Relaxed structures: In0.25Ga0.75As/GaAs0.8125P0.1875 on GaAs(001)

Each layer is strained to the substrate's lattice, and an alloy is one quasirandom cell.

A superlattice of the two layers (As44Ga41In7P4), relaxed in r2SCAN:
96
Lattice="7.9917 0 0 0 7.9917 0 0 0 34.3081" pbc="T T T"
In 7.946 0.001 0.728
Ga 4.038 4.039 0.705
Ga 7.945 3.996 0.713
Ga 4.048 7.944 0.706
As 1.995 4.005 2.027
As 2.103 7.982 2.119
As 5.988 3.994 2.217
As 5.898 0.001 2.306
In 2.018 2.023 3.679
Ga 5.963 2.016 3.703
In 2.006 5.968 3.699
Ga 5.979 5.975 3.674
As 4.078 2.009 5.239
As 7.902 1.998 5.197
As 4.103 5.979 5.204
As 7.88 5.991 5.185
Ga 4.042 4.01 6.613
Ga 7.937 4.005 6.606
Ga 4.044 7.974 6.613
Ga 7.94 7.979 6.605
As 2.005 4.08 7.938
As 1.996 7.904 7.957
As 5.993 0.002 8.089
As 5.979 3.994 8.071
In 2.021 2.008 9.486
Ga 5.978 2.011 9.485
Ga 2.02 5.978 9.464
Ga 5.983 5.982 9.476
As 7.985 5.91 10.845
As 7.886 2.086 10.943
As 4.018 5.995 10.931
As 4.108 1.992 11.026
Ga 4.049 4.014 12.392
Ga 7.931 4.023 12.383
Ga 4.065 7.97 12.404
In 7.935 7.966 12.407
As 1.99 3.999 13.686
As 2.101 0.001 13.789
As 5.991 4.021 13.911
As 5.905 7.976 14.013
In 2.005 2.03 15.355
Ga 5.975 2.025 15.373
In 2.015 5.966 15.355
Ga 5.971 5.974 15.402
As 4.08 2.023 16.896
As 7.898 2.004 16.877
As 4.075 5.972 16.912
As 7.907 5.991 16.87
Ga 4.028 0.005 18.276
Ga 4.03 3.993 18.318
Ga 7.954 4.007 18.287
Ga 7.954 7.985 18.279
As 1.992 4.004 19.668
As 5.997 4.005 19.743
As 1.998 7.987 19.652
As 5.988 7.985 19.725
Ga 1.991 1.996 21.062
Ga 5.997 1.996 21.112
Ga 2.035 5.998 21.096
Ga 5.954 5.998 21.147
As 0.01 1.996 22.501
As 3.982 1.998 22.475
As 0.01 5.997 22.496
P 3.983 5.996 22.472
Ga 3.988 4.043 23.833
Ga 3.988 7.946 23.833
Ga 0.004 4 23.904
Ga 0.004 7.989 23.904
As 2.021 4.004 25.28
As 5.968 4.004 25.272
As 2.02 7.984 25.275
As 5.969 7.984 25.267
Ga 2.051 1.995 26.673
Ga 5.94 1.995 26.674
Ga 2.044 5.997 26.686
Ga 5.947 5.997 26.687
As 0.004 1.996 28.043
P 3.992 1.99 28.029
As 0.004 5.996 28.044
P 3.992 6.002 28.03
Ga 3.991 3.996 29.32
Ga 3.991 0 29.359
Ga 0.008 4.002 29.447
Ga 0.008 7.985 29.454
As 2.05 4.004 30.798
As 5.947 4.004 30.763
As 2.03 7.983 30.836
As 5.966 7.983 30.801
Ga 2.04 2.015 32.212
Ga 5.961 2.015 32.161
Ga 5.922 5.975 32.2
Ga 2.081 5.976 32.253
As 7.971 2.087 33.523
As 7.97 5.905 33.526
As 4.03 1.997 33.643
P 4.032 5.99 33.64
